Relaxed crystal structures

Sn2TeSe (R-3m), relaxed in r2SCAN:
{"group": "R-3m", "cell": {"a": 4.384, "c": 21.4}, "sites": [["Sn", "6c", 0, 0, 0.2446], ["Te", "3a", 0, 0, 0], ["Se", "3b", 0, 0, 0.5]]}

SnTe (Fm-3m), relaxed in PBEsol:
{"group": "Fm-3m", "cell": {"a": 6.283}, "sites": [["Sn", "4a", 0, 0, 0], ["Te", "4b", 0.5, 0.5, 0.5]]}
